Relaxed structures from a DFT study of these cases:
- a Si dangling bond (backed by three Si, a centre of the Pb family) with added NH2 near the interface of SiO2 on Si(001) (model 3)
- a Si dangling bond (backed by three Si, a centre of the Pb family) near the interface of SiO2 on Si(001) (model 3)

They can include metastable forms and reference structures, such as a clean host or a free molecule. Learned potentials proposed many of the starting structures, and made any amorphous part.

A periodic cell (H7NO69Si133), relaxed in r2SCAN:
210
Lattice="10.8886 0 0 0 10.8886 0 0.5359 0.1607 30.0152" pbc="T T T"
O 2.82 8.192 0.148
O 8.325 2.704 0.24
Si 4.407 4.104 0.626
Si 1.667 7.1 0.603
Si 3.94 9.314 0.622
Si 1.294 1.284 0.71
Si 9.148 9.097 0.743
Si 7.255 1.561 0.766
Si 9.44 3.773 0.83
Si 7.459 7.377 0.764
Si 2.827 5.409 1.844
Si 5.584 8.21 1.94
Si 2.838 0.035 1.966
Si 8.33 5.519 1.965
Si 0.099 8.206 1.967
Si 5.682 2.769 2.051
Si 8.306 10.844 2.092
Si 0.05 2.615 2.172
Si 4.233 1.387 3.326
Si 1.494 4.087 3.317
Si 4.227 6.763 3.259
Si 1.462 9.57 3.344
Si 6.988 4.164 3.395
Si 9.72 6.791 3.375
Si 6.847 9.567 3.406
Si 9.635 1.267 3.516
Si 2.858 8.155 4.634
Si 2.861 2.741 4.69
Si 0.169 5.434 4.734
Si 5.564 5.471 4.72
Si 8.285 8.169 4.689
Si 5.538 0.043 4.763
Si 8.297 2.74 4.757
Si 0.15 10.849 4.814
Si 1.507 1.38 6.09
Si 6.919 1.396 6.11
Si 4.213 4.098 6.075
Si 9.685 4.079 6.097
Si 1.525 6.818 6.064
Si 6.935 6.826 6.081
Si 4.179 9.521 6.062
Si 9.635 9.498 6.109
Si 8.302 5.446 7.428
Si 2.866 5.462 7.447
Si 0.135 8.148 7.436
Si 5.564 8.189 7.436
Si 2.843 10.889 7.439
Si 0.142 2.721 7.465
Si 5.565 2.752 7.455
Si 8.29 10.902 7.451
Si 4.2 1.379 8.785
Si 9.654 1.366 8.829
Si 1.508 4.087 8.807
Si 6.946 4.099 8.811
Si 4.224 6.824 8.822
Si 9.67 6.79 8.794
Si 1.475 9.53 8.799
Si 6.913 9.554 8.809
Si 8.29 8.158 10.12
Si 2.87 2.733 10.171
Si 8.287 2.735 10.192
Si 11.028 5.431 10.158
Si 5.597 5.459 10.176
Si 2.845 8.192 10.171
Si 5.545 10.935 10.155
Si 11.018 10.883 10.176
Si 1.516 1.358 11.521
Si 6.872 1.402 11.547
Si 4.243 4.094 11.54
Si 9.675 4.093 11.543
Si 1.505 6.784 11.515
Si 6.962 6.82 11.533
Si 9.625 9.504 11.492
Si 4.19 9.594 11.527
Si 10.968 8.104 12.828
Si 5.582 8.23 12.818
Si 8.208 10.844 12.809
Si 11.056 2.715 12.861
Si 2.911 5.466 12.893
Si 8.322 5.457 12.919
Si 5.552 2.772 12.992
Si 2.851 10.932 12.955
Si 9.585 1.324 14.065
Si 1.433 9.448 14.143
Si 1.562 4.067 14.22
Si 4.283 6.907 14.215
Si 6.959 4.162 14.336
Si 9.67 6.804 14.316
Si 6.881 9.532 14.265
Si 4.198 1.407 14.403
Si 10.867 10.765 15.383
Si 8.354 2.676 15.532
Si 2.818 8.188 15.543
Si 11.105 5.409 15.579
Si 8.273 8.194 15.632
Si 5.768 5.76 15.651
Si 5.559 10.883 15.705
Si 3.035 2.987 15.759
O 1.027 0.916 16.109
Si 10.069 3.692 16.761
Si 7.253 1.14 16.93
Si 4.221 4.632 16.867
Si 1.794 6.564 16.896
Si 9.401 9.756 16.907
Si 4.004 9.584 16.978
Si 0.772 2.069 17.227
O 2.293 2.653 17.246
Si 6.962 7.097 17.246
O 3.02 5.613 17.43
O 8.345 10.905 17.441
H 2.054 10.74 17.718
N 2.945 10.407 18.047
O 5.018 4.002 18.141
H 9.689 4.068 18.133
O 6.743 1.98 18.239
O 1.071 7.19 18.212
O 9.996 8.989 18.234
Si 5.44 8.48 18.387
O 11.162 1.257 18.542
H 3.299 0.105 18.789
Si 6.307 3.395 18.892
O 7.559 4.433 18.929
O 9.568 6.432 18.984
Si 10.624 7.674 18.962
Si 7.995 6 19.139
O 6.012 9.791 19.242
O 4.848 7.463 19.547
Si 10.888 1.251 20.133
O 5.824 3.118 20.394
O 9.3 1.181 20.499
O 11.053 8.128 20.454
O 4.663 0.77 20.721
O 0.639 2.611 20.688
O 7.702 6.305 20.723
Si 5.66 10.38 20.716
O 0.681 10.788 20.73
O 3.235 2.917 21.022
Si 4.585 7.645 21.14
Si 4.707 2.315 21.231
O 1.595 4.957 21.393
Si 10.933 9.444 21.385
O 7.025 10.891 21.387
O 3.053 7.245 21.461
O 4.921 9.187 21.535
Si 8.587 0.245 21.628
Si 1.768 3.339 21.575
O 9.348 9.706 21.63
O 5.523 6.677 22.024
Si 7.016 6.088 22.181
Si 2.336 6.069 22.306
O 6.979 4.526 22.635
O 5.209 2.48 22.765
O 0.785 9.185 22.788
O 8.759 0.951 23.063
O 1.503 2.832 23.082
O 3.47 5.235 23.108
O 1.352 6.706 23.41
O 7.747 6.931 23.356
Si 6.198 3.468 23.596
H 1.957 3.245 23.825
Si 0.678 8.07 23.95
O 10.037 7.744 24.27
Si 8.096 1.19 24.509
O 7.205 2.539 24.451
Si 3.918 5.105 24.645
O 5.327 4.328 24.657
Si 8.601 7.198 24.703
O 7.196 10.779 24.918
O 2.737 4.203 25.308
O 4.054 6.557 25.326
O 1.384 8.616 25.278
O 9.319 1.421 25.54
O 8.745 5.794 25.515
O 7.956 8.337 25.668
O 5.441 8.814 25.721
Si 6.89 9.534 25.921
H 2.852 10.591 25.872
O 0.762 2.677 26.164
Si 4.548 7.644 26.422
Si 2.159 9.429 26.439
Si 2.041 3.555 26.615
Si 10.162 2.223 26.654
O 9.364 3.598 26.998
Si 8.983 5.178 26.994
O 3.254 8.383 27.062
O 3.134 2.605 27.325
O 5.309 4.138 27.415
O 6.94 10.162 27.422
O 5.407 6.82 27.532
O 1.645 4.768 27.596
O 1.103 9.951 27.553
O 5.389 1.432 27.73
O 10.198 6.021 27.691
O 7.616 5.359 27.829
O 10.362 1.182 27.887
Si 4.584 2.805 28.006
Si 6.032 5.433 28.098
Si 6.163 0.216 28.486
Si 0.589 5.52 28.558
Si 11.034 10.757 28.577
O 9.924 9.732 29.18
O 1.385 6.723 29.288
H 7.707 7.303 29.346
O 5.103 10.181 29.294
O 7.222 0.914 29.48
O 4.426 3.099 29.594
O 10.917 4.442 29.614
H 2.347 2.385 29.728
O 5.772 5.346 29.703
O 0.969 0.325 29.888

A periodic cell (H7NO69Si133, charge +1, net moment 1 μB), relaxed in r2SCAN:
210
Lattice="10.8886 0 0 0 10.8886 0 0.5359 0.1607 30.0152" pbc="T T T"
O 8.335 2.689 0.246
O 2.824 8.181 0.153
Si 4.412 4.091 0.609
Si 1.669 7.087 0.59
Si 3.947 9.303 0.612
Si 1.295 1.265 0.693
Si 9.148 9.082 0.727
Si 7.261 1.545 0.754
Si 9.45 3.761 0.822
Si 7.46 7.359 0.754
Si 2.834 5.397 1.845
Si 5.591 8.194 1.939
Si 2.842 0.024 1.963
Si 5.684 2.755 2.048
Si 8.332 5.505 1.966
Si 0.1 8.195 1.965
Si 8.313 10.828 2.093
Si 0.065 2.602 2.168
Si 4.238 1.373 3.32
Si 1.501 4.076 3.314
Si 4.231 6.752 3.253
Si 1.467 9.557 3.334
Si 6.989 4.15 3.387
Si 9.725 6.778 3.371
Si 6.852 9.552 3.403
Si 9.641 1.258 3.504
Si 2.863 8.143 4.64
Si 2.867 2.728 4.695
Si 0.174 5.422 4.738
Si 5.568 5.461 4.724
Si 8.291 8.156 4.696
Si 5.543 0.031 4.766
Si 8.301 2.728 4.762
Si 0.154 10.835 4.816
Si 1.51 1.367 6.087
Si 6.924 1.382 6.109
Si 4.219 4.087 6.073
Si 9.69 4.068 6.097
Si 1.529 6.805 6.065
Si 6.939 6.813 6.082
Si 4.185 9.509 6.062
Si 9.641 9.487 6.11
Si 8.308 5.433 7.439
Si 0.142 8.136 7.447
Si 5.568 8.176 7.446
Si 2.846 10.877 7.449
Si 0.147 2.708 7.474
Si 5.571 2.741 7.465
Si 2.872 5.449 7.457
Si 8.294 10.89 7.462
Si 4.202 1.369 8.788
Si 9.658 1.354 8.835
Si 1.513 4.075 8.811
Si 6.95 4.088 8.818
Si 4.229 6.812 8.828
Si 9.674 6.779 8.8
Si 1.48 9.519 8.806
Si 6.917 9.541 8.814
Si 8.294 8.145 10.135
Si 2.876 2.723 10.188
Si 8.293 2.724 10.207
Si 5.602 5.447 10.193
Si 11.035 5.42 10.172
Si 2.851 8.18 10.188
Si 5.547 10.924 10.166
Si 11.023 10.871 10.193
Si 1.52 1.348 11.531
Si 1.51 6.772 11.526
Si 6.967 6.809 11.547
Si 9.626 9.493 11.505
Si 4.195 9.583 11.538
Si 6.87 1.394 11.553
Si 4.248 4.085 11.555
Si 9.681 4.083 11.554
Si 10.973 8.091 12.845
Si 5.586 8.218 12.839
Si 8.201 10.834 12.82
Si 11.059 2.702 12.881
Si 8.329 5.446 12.938
Si 2.913 5.456 12.914
Si 5.559 2.762 13.011
Si 2.856 10.923 12.971
Si 9.577 1.311 14.069
Si 1.566 4.056 14.238
Si 4.287 6.897 14.235
Si 1.439 9.439 14.153
Si 9.68 6.79 14.335
Si 6.887 9.52 14.285
Si 4.2 1.4 14.416
Si 6.97 4.15 14.354
Si 10.878 10.766 15.388
Si 8.372 2.669 15.555
Si 11.109 5.391 15.608
Si 2.822 8.186 15.56
Si 5.781 5.752 15.668
Si 8.292 8.191 15.652
Si 5.567 10.88 15.72
Si 3.043 2.98 15.779
O 1.024 0.97 16.038
Si 10.091 3.667 16.801
Si 7.264 1.134 16.948
Si 4.231 4.626 16.886
Si 1.802 6.558 16.913
Si 9.423 9.758 16.929
Si 4.009 9.595 16.984
Si 0.802 2.033 17.24
O 2.306 2.656 17.262
Si 6.978 7.088 17.255
O 3.031 5.611 17.442
O 8.355 10.897 17.453
N 2.988 10.571 17.96
O 5.027 3.994 18.155
H 9.694 4.053 18.163
O 1.091 7.205 18.224
H 2.04 10.299 18.166
O 6.748 1.972 18.251
O 10.018 8.988 18.252
Si 5.444 8.471 18.387
O 11.177 1.185 18.525
H 3.37 0.247 18.706
Si 6.317 3.387 18.908
O 7.57 4.424 18.93
O 9.582 6.421 18.982
Si 10.632 7.663 18.98
Si 8.008 5.988 19.147
O 6.02 9.781 19.235
O 4.845 7.455 19.541
Si 10.907 1.219 20.121
O 5.84 3.113 20.409
O 9.323 1.157 20.494
O 11.06 8.11 20.472
O 0.668 2.588 20.643
O 4.68 0.763 20.718
O 7.716 6.295 20.727
Si 5.67 10.368 20.712
O 0.704 10.758 20.725
O 3.251 2.907 21.022
Si 4.589 7.633 21.138
Si 4.721 2.305 21.24
O 1.602 4.942 21.377
Si 10.947 9.428 21.404
O 7.042 10.87 21.377
O 3.056 7.234 21.456
O 4.928 9.176 21.527
Si 8.6 0.235 21.63
Si 1.776 3.323 21.555
O 9.366 9.698 21.652
O 5.529 6.662 22.015
Si 7.021 6.075 22.183
Si 2.341 6.052 22.296
O 6.986 4.515 22.64
O 5.22 2.465 22.775
O 0.805 9.171 22.804
O 8.757 0.957 23.058
O 1.487 2.812 23.057
O 3.476 5.22 23.098
O 1.357 6.683 23.404
O 7.745 6.924 23.358
Si 6.206 3.459 23.603
H 1.94 3.219 23.803
Si 0.686 8.044 23.954
O 10.043 7.722 24.265
Si 8.099 1.182 24.508
O 7.21 2.534 24.466
Si 3.92 5.094 24.636
O 5.331 4.322 24.66
Si 8.606 7.185 24.7
O 7.202 10.768 24.913
O 2.74 4.191 25.3
O 4.051 6.546 25.322
O 1.385 8.576 25.294
O 9.323 1.403 25.542
O 8.745 5.779 25.513
O 7.968 8.326 25.669
O 5.45 8.8 25.712
Si 6.899 9.52 25.91
H 2.844 10.572 25.856
O 0.767 2.662 26.157
Si 4.554 7.632 26.413
Si 2.166 9.409 26.435
Si 10.168 2.209 26.648
Si 2.045 3.541 26.602
O 9.373 3.584 27.002
Si 8.987 5.163 26.988
O 3.269 8.376 27.066
O 3.137 2.59 27.319
O 5.315 4.123 27.414
O 6.945 10.146 27.416
O 5.415 6.807 27.525
O 1.65 4.75 27.594
O 1.117 9.934 27.561
O 5.394 1.419 27.73
O 10.2 6.009 27.69
O 7.624 5.342 27.835
O 10.373 1.172 27.888
Si 4.585 2.792 27.996
Si 6.039 5.421 28.087
Si 6.17 0.201 28.473
Si 0.595 5.507 28.545
Si 11.039 10.742 28.568
O 9.924 9.718 29.172
O 1.392 6.71 29.281
H 7.705 7.281 29.338
O 5.113 10.17 29.294
O 7.23 0.897 29.475
O 4.423 3.085 29.589
O 10.927 4.438 29.618
H 2.346 2.359 29.704
O 5.775 5.336 29.698
O 0.958 0.301 29.898

A periodic cell (H7NO69Si133, charge +2), relaxed in r2SCAN:
210
Lattice="10.8886 0 0 0 10.8886 0 0.5359 0.1607 30.0152" pbc="T T T"
O 8.34 2.686 0.249
O 2.824 8.181 0.155
Si 4.412 4.089 0.591
Si 1.668 7.086 0.574
Si 3.949 9.303 0.6
Si 1.293 1.259 0.675
Si 7.263 1.542 0.739
Si 7.457 7.352 0.739
Si 9.144 9.079 0.71
Si 9.456 3.76 0.811
Si 2.837 5.396 1.842
Si 5.593 8.19 1.935
Si 2.841 0.024 1.957
Si 5.682 2.753 2.041
Si 8.331 5.503 1.962
Si 0.097 8.195 1.96
Si 8.315 10.824 2.089
Si 0.075 2.601 2.161
Si 4.231 6.751 3.243
Si 4.239 1.37 3.311
Si 1.504 4.076 3.306
Si 1.468 9.555 3.321
Si 6.988 4.147 3.376
Si 9.725 6.777 3.363
Si 6.854 9.549 3.395
Si 9.644 1.259 3.49
Si 2.864 8.142 4.641
Si 2.869 2.725 4.694
Si 0.176 5.421 4.736
Si 5.57 5.461 4.723
Si 8.293 8.153 4.698
Si 5.544 0.029 4.763
Si 8.302 2.726 4.76
Si 0.155 10.832 4.813
Si 1.51 1.364 6.08
Si 6.926 1.378 6.103
Si 4.222 4.085 6.066
Si 9.691 4.067 6.09
Si 1.53 6.803 6.06
Si 6.94 6.811 6.078
Si 4.187 9.508 6.057
Si 9.643 9.486 6.105
Si 8.31 5.43 7.442
Si 5.569 8.174 7.449
Si 0.148 2.706 7.476
Si 5.575 2.739 7.467
Si 2.875 5.446 7.46
Si 0.147 8.134 7.451
Si 2.848 10.874 7.451
Si 8.296 10.887 7.465
Si 4.203 1.369 8.785
Si 9.659 1.354 8.833
Si 1.515 4.073 8.808
Si 6.951 4.088 8.816
Si 4.229 6.81 8.827
Si 9.675 6.778 8.799
Si 1.482 9.518 8.806
Si 6.918 9.54 8.813
Si 8.296 8.143 10.142
Si 2.879 2.721 10.194
Si 8.294 2.722 10.215
Si 5.604 5.446 10.2
Si 11.037 5.417 10.178
Si 2.852 8.178 10.196
Si 5.549 10.922 10.172
Si 11.023 10.87 10.199
Si 1.519 1.35 11.531
Si 1.51 6.772 11.529
Si 9.625 9.495 11.508
Si 4.194 9.584 11.54
Si 6.867 1.397 11.555
Si 4.247 4.085 11.557
Si 9.681 4.083 11.556
Si 6.967 6.81 11.551
Si 8.199 10.834 12.828
Si 11.06 2.7 12.894
Si 8.331 5.446 12.949
Si 2.912 5.454 12.924
Si 10.974 8.092 12.855
Si 5.586 8.217 12.851
Si 5.559 2.763 13.022
Si 2.856 10.923 12.979
Si 9.571 1.314 14.074
Si 1.563 4.058 14.246
Si 4.284 6.895 14.241
Si 1.438 9.443 14.158
Si 9.681 6.792 14.342
Si 6.884 9.524 14.294
Si 4.194 1.404 14.419
Si 6.971 4.151 14.362
Si 10.879 10.77 15.399
Si 8.376 2.671 15.57
Si 11.108 5.393 15.623
Si 2.823 8.186 15.568
Si 5.781 5.754 15.679
Si 8.295 8.196 15.663
Si 5.568 10.889 15.73
Si 3.043 2.983 15.793
O 1.016 0.995 16.02
Si 10.093 3.67 16.819
Si 4.23 4.63 16.902
Si 1.801 6.563 16.927
Si 9.426 9.763 16.946
Si 7.264 1.139 16.962
Si 4.01 9.602 16.983
Si 0.802 2.03 17.25
O 2.308 2.652 17.271
Si 6.982 7.087 17.259
O 3.03 5.615 17.45
O 8.352 10.898 17.459
N 2.982 10.575 17.958
O 5.027 3.995 18.165
H 9.694 4.057 18.18
O 1.091 7.218 18.232
O 6.745 1.976 18.259
O 10.017 8.992 18.264
H 2.095 10.216 18.279
Si 5.448 8.475 18.395
O 11.168 1.17 18.519
H 3.382 0.3 18.656
Si 6.317 3.392 18.921
O 7.57 4.429 18.926
O 9.582 6.424 18.98
Si 10.631 7.667 18.994
Si 8.011 5.988 19.159
O 6.018 9.789 19.23
O 4.84 7.458 19.536
Si 10.909 1.214 20.12
O 5.845 3.119 20.42
O 9.325 1.157 20.494
O 11.057 8.11 20.484
O 0.676 2.588 20.621
O 4.683 0.769 20.717
O 7.717 6.296 20.732
Si 5.67 10.374 20.714
O 0.708 10.754 20.723
O 3.254 2.912 21.02
Si 4.584 7.635 21.137
Si 4.721 2.309 21.248
O 1.6 4.943 21.368
O 3.051 7.235 21.448
Si 10.95 9.431 21.416
O 7.045 10.868 21.373
Si 1.775 3.324 21.545
O 4.925 9.178 21.521
Si 8.601 0.239 21.634
O 9.37 9.704 21.664
O 5.526 6.662 22.008
Si 7.016 6.076 22.189
Si 2.337 6.051 22.29
O 6.984 4.517 22.644
O 5.218 2.466 22.782
O 0.812 9.175 22.812
O 1.476 2.808 23.043
O 8.751 0.971 23.057
O 3.476 5.221 23.09
O 1.357 6.682 23.401
O 7.737 6.93 23.36
Si 6.204 3.462 23.609
H 1.929 3.21 23.792
Si 0.687 8.04 23.956
O 10.042 7.719 24.258
Si 8.094 1.186 24.508
O 7.206 2.538 24.476
Si 3.915 5.097 24.629
O 5.328 4.329 24.662
Si 8.606 7.186 24.697
O 7.198 10.768 24.907
O 2.736 4.189 25.29
O 4.041 6.547 25.32
O 1.379 8.564 25.303
O 9.316 1.398 25.547
O 8.742 5.778 25.51
O 7.971 8.326 25.67
O 5.451 8.797 25.704
H 2.836 10.572 25.844
Si 6.899 9.518 25.9
O 0.764 2.658 26.15
Si 4.553 7.634 26.405
Si 2.166 9.407 26.43
Si 10.165 2.209 26.643
Si 2.042 3.539 26.589
O 9.376 3.585 27.006
Si 8.984 5.162 26.982
O 3.274 8.383 27.067
O 3.133 2.589 27.313
O 5.313 4.123 27.411
O 6.944 10.142 27.41
O 5.413 6.808 27.52
O 1.649 4.746 27.586
O 1.125 9.935 27.565
O 5.392 1.42 27.727
O 10.195 6.011 27.69
O 7.624 5.341 27.835
O 10.375 1.176 27.891
Si 4.581 2.791 27.985
Si 6.038 5.423 28.075
Si 6.171 0.2 28.459
Si 0.595 5.507 28.531
Si 11.037 10.741 28.559
O 9.918 9.714 29.16
O 1.393 6.71 29.272
H 7.699 7.273 29.326
O 5.116 10.172 29.291
O 7.231 0.894 29.468
O 4.416 3.082 29.583
O 10.934 4.444 29.618
H 2.342 2.343 29.678
O 5.774 5.337 29.692
O 0.942 0.291 29.907

A periodic cell (H7NO69Si133), relaxed in r2SCAN:
210
Lattice="10.8886 0 0 0 10.8886 0 0.5359 0.1607 30.0152" pbc="T T T"
O 8.338 2.701 0.248
O 2.832 8.189 0.156
Si 4.419 4.101 0.635
Si 1.679 7.096 0.612
Si 3.952 9.311 0.631
Si 1.306 1.281 0.719
Si 7.268 1.557 0.775
Si 9.452 3.77 0.838
Si 7.471 7.374 0.773
Si 9.161 9.094 0.751
Si 2.84 5.406 1.852
Si 5.596 8.206 1.948
Si 2.851 0.032 1.974
Si 8.342 5.515 1.973
Si 0.112 8.203 1.975
Si 5.694 2.766 2.059
Si 8.319 10.841 2.101
Si 0.062 2.612 2.18
Si 4.246 1.384 3.335
Si 1.507 4.083 3.326
Si 4.24 6.76 3.268
Si 7.001 4.161 3.404
Si 9.733 6.787 3.383
Si 1.475 9.566 3.352
Si 6.859 9.563 3.415
Si 9.647 1.264 3.525
Si 2.871 8.152 4.642
Si 2.874 2.737 4.699
Si 0.181 5.431 4.743
Si 5.576 5.467 4.729
Si 8.298 8.165 4.697
Si 5.551 0.039 4.772
Si 8.309 2.736 4.766
Si 0.163 10.845 4.823
Si 1.52 1.376 6.099
Si 6.932 1.392 6.119
Si 4.226 4.094 6.083
Si 9.698 4.076 6.106
Si 1.537 6.814 6.073
Si 6.947 6.822 6.089
Si 4.192 9.517 6.07
Si 9.647 9.495 6.118
Si 8.315 5.442 7.437
Si 0.148 8.145 7.444
Si 5.577 8.185 7.444
Si 2.855 10.886 7.448
Si 0.155 2.717 7.473
Si 5.578 2.748 7.464
Si 2.879 5.458 7.456
Si 8.302 10.898 7.46
Si 4.213 1.375 8.794
Si 9.666 1.362 8.838
Si 1.52 4.084 8.816
Si 6.958 4.095 8.82
Si 4.237 6.82 8.831
Si 9.683 6.786 8.803
Si 1.488 9.526 8.807
Si 6.926 9.55 8.818
Si 8.303 8.154 10.129
Si 2.883 2.73 10.18
Si 8.3 2.731 10.201
Si 11.041 5.428 10.167
Si 5.61 5.455 10.185
Si 2.857 8.188 10.18
Si 5.558 10.932 10.164
Si 11.031 10.879 10.185
Si 1.529 1.355 11.529
Si 4.256 4.09 11.549
Si 1.518 6.78 11.524
Si 6.975 6.816 11.542
Si 9.637 9.501 11.501
Si 4.202 9.59 11.535
Si 6.885 1.398 11.556
Si 9.688 4.09 11.552
Si 10.981 8.101 12.837
Si 5.595 8.226 12.827
Si 8.22 10.841 12.818
Si 11.068 2.711 12.87
Si 2.924 5.462 12.902
Si 8.335 5.454 12.928
Si 5.565 2.768 13.001
Si 2.864 10.929 12.964
Si 9.597 1.32 14.073
Si 1.575 4.063 14.229
Si 4.295 6.904 14.224
Si 1.446 9.445 14.152
Si 6.972 4.158 14.345
Si 9.683 6.801 14.324
Si 6.894 9.529 14.274
Si 4.211 1.404 14.411
Si 10.879 10.762 15.391
Si 8.367 2.673 15.541
Si 11.118 5.406 15.588
Si 2.831 8.185 15.552
Si 8.286 8.191 15.641
Si 5.781 5.757 15.66
Si 5.572 10.879 15.714
Si 3.048 2.984 15.768
O 1.04 0.914 16.117
Si 10.082 3.688 16.77
Si 7.265 1.137 16.938
Si 4.234 4.629 16.876
Si 1.807 6.561 16.905
Si 9.414 9.753 16.916
Si 4.017 9.581 16.988
Si 0.785 2.066 17.235
O 2.306 2.649 17.255
Si 6.975 7.094 17.254
O 3.033 5.61 17.439
O 8.358 10.902 17.449
H 2.062 10.728 17.735
H 9.703 4.064 18.143
N 2.958 10.403 18.058
O 6.756 1.977 18.247
O 5.031 3.999 18.15
O 1.084 7.187 18.22
O 10.009 8.987 18.242
Si 5.453 8.478 18.396
O 11.175 1.252 18.55
H 3.312 0.106 18.796
Si 6.32 3.392 18.901
O 7.572 4.43 18.937
O 9.581 6.429 18.993
Si 10.637 7.671 18.97
Si 8.008 5.997 19.147
O 6.025 9.789 19.251
O 4.861 7.461 19.556
Si 10.9 1.248 20.141
O 5.838 3.116 20.403
O 9.313 1.178 20.507
O 11.066 8.125 20.462
O 4.676 0.767 20.729
O 0.653 2.609 20.695
O 7.714 6.303 20.731
Si 5.672 10.378 20.725
O 0.694 10.785 20.739
O 3.248 2.915 21.029
Si 4.597 7.643 21.149
Si 4.72 2.313 21.24
O 1.607 4.955 21.401
Si 10.946 9.441 21.393
O 7.038 10.888 21.396
O 3.065 7.243 21.47
O 4.933 9.185 21.543
Si 8.6 0.243 21.637
Si 1.781 3.336 21.583
O 9.361 9.703 21.639
O 5.536 6.675 22.033
Si 7.028 6.085 22.189
Si 2.349 6.066 22.314
O 6.991 4.523 22.644
O 5.221 2.478 22.774
O 0.798 9.183 22.797
O 8.771 0.949 23.072
O 1.516 2.829 23.09
O 3.483 5.233 23.117
O 1.364 6.703 23.419
O 7.76 6.928 23.365
Si 6.21 3.466 23.605
H 1.97 3.242 23.832
Si 0.69 8.067 23.958
O 10.049 7.742 24.279
Si 8.108 1.187 24.518
O 7.217 2.537 24.459
O 5.339 4.326 24.666
Si 3.93 5.102 24.654
Si 8.614 7.196 24.711
O 7.207 10.776 24.927
O 2.75 4.199 25.316
O 4.065 6.554 25.335
O 1.397 8.613 25.287
O 9.331 1.418 25.549
O 8.758 5.791 25.523
O 7.968 8.335 25.677
O 5.453 8.811 25.73
Si 6.902 9.531 25.929
H 2.864 10.588 25.881
O 0.774 2.674 26.173
Si 4.559 7.642 26.431
Si 2.172 9.427 26.448
Si 2.053 3.552 26.623
Si 10.174 2.22 26.663
O 9.376 3.595 27.007
Si 8.995 5.176 27.003
O 3.266 8.38 27.071
O 3.146 2.602 27.334
O 5.32 4.136 27.423
O 6.951 10.159 27.43
O 5.419 6.817 27.54
O 1.657 4.766 27.604
O 1.115 9.948 27.562
O 5.401 1.429 27.739
O 10.21 6.018 27.7
O 7.627 5.357 27.837
O 10.374 1.179 27.896
Si 4.596 2.802 28.015
Si 6.044 5.43 28.106
Si 6.175 0.213 28.494
Si 0.602 5.517 28.567
Si 11.046 10.754 28.586
O 9.936 9.73 29.189
O 1.397 6.719 29.297
O 5.115 10.178 29.303
H 7.719 7.299 29.355
O 7.234 0.911 29.488
O 4.438 3.096 29.603
O 10.93 4.439 29.623
H 2.359 2.382 29.737
O 5.784 5.343 29.712
O 0.981 0.322 29.896
